Computed properties of Ni4AlGaSi2Ge4 (P1)

Ni4AlGaSi2Ge4 was derived from Ni2AlGe3 (C2221; itself a constructed crystal) by replacing 33.3% of the Ge by Si in an ordered pattern, then making a 1 + 1 superlattice of Al and Ga (100) planes (on the ordered crystal's own axes).

Method
We optimised the atoms and lattice with plane-wave r2SCAN in our DFT code. We then ran the hybrid HSE06 (our DFT code) on the result. For comparison we relaxed it with PBEsol (our DFT code) and the machine-learned potential PET-OMat-S.

Computing times, on virtual CPUs of a shared Intel Xeon server
Method | k-points | One run
r2SCAN (our DFT code) | 5×6×6 | 4.3 min on 2 CPUs
r2SCAN (VASP) | 5×6×6 | not given
PBEsol (our DFT code) | 5×6×6 | 3 min on 1 CPU
r2SCAN (our DFT code, second run) | 5×6×6 | 3.1 min on 1 CPU
HSE06 (our DFT code) | 5×6×6 | 4.1 min on 6 CPUs
HISS (our DFT code) | 5×6×6 | 4.1 min on 6 CPUs
PET-OMat-S | n/a | under 1 s on 1 CPU
One run is the wall time to compute the 12-atom cell from scratch, at fixed geometry with those k-points, plus any analysis of its bands, orbitals and charges, which differs between methods.

The properties listed below are for a state with no moment on Ni. HSE06 tends to make a metal's bands too wide and its moments too large, so a GGA is often nearer to measurement. The density of states is a broadened average over interpolated bands, and can be 20% or more from the value at the Fermi level itself.

Structure
The crystal is triclinic (P1). Its primitive cell in POSCAR format:
Ni4AlGaSi2Ge4
1.0
-0.003 -0.0166 -5.6038
2.6248 -4.9582 0.0001
-5.9985 -0.005 -0.0034
Ga Al Ni Ge Si
1 1 4 4 2
Direct
0.9973 0.7455 0.0025
0.4983 0.2519 0.002
0.2522 0.8637 0.735
0.7446 0.1236 0.2654
0.2516 0.6388 0.267
0.7449 0.3667 0.7328
0.9969 0.2414 0.9966
0.604 0.6016 0.4961
0.0919 0.4083 0.504
0.4052 0.0958 0.5038
0.4987 0.7524 0.9983
0.9143 0.9104 0.4964

Stability
At 0 K, PET-OMat-S finds no imaginary vibration at the zone centre.

Properties
Property | r2SCAN | HSE06 | PBEsol | PET-OMat-S
Formation energy (eV/atom) | −0.259 | n/a | −0.364 | −0.296
Volume per atom (Å³) | 13.89 | n/a | 13.81 | 14.34
Bulk modulus (GPa) | n/a | n/a | n/a | 128
Density of states within 0.4 eV of E_F (states/eV per atom) | 0.23 | 0.19 | 0.25 | n/a

It has no band gap in r2SCAN. It has none in HSE06 or HISS either.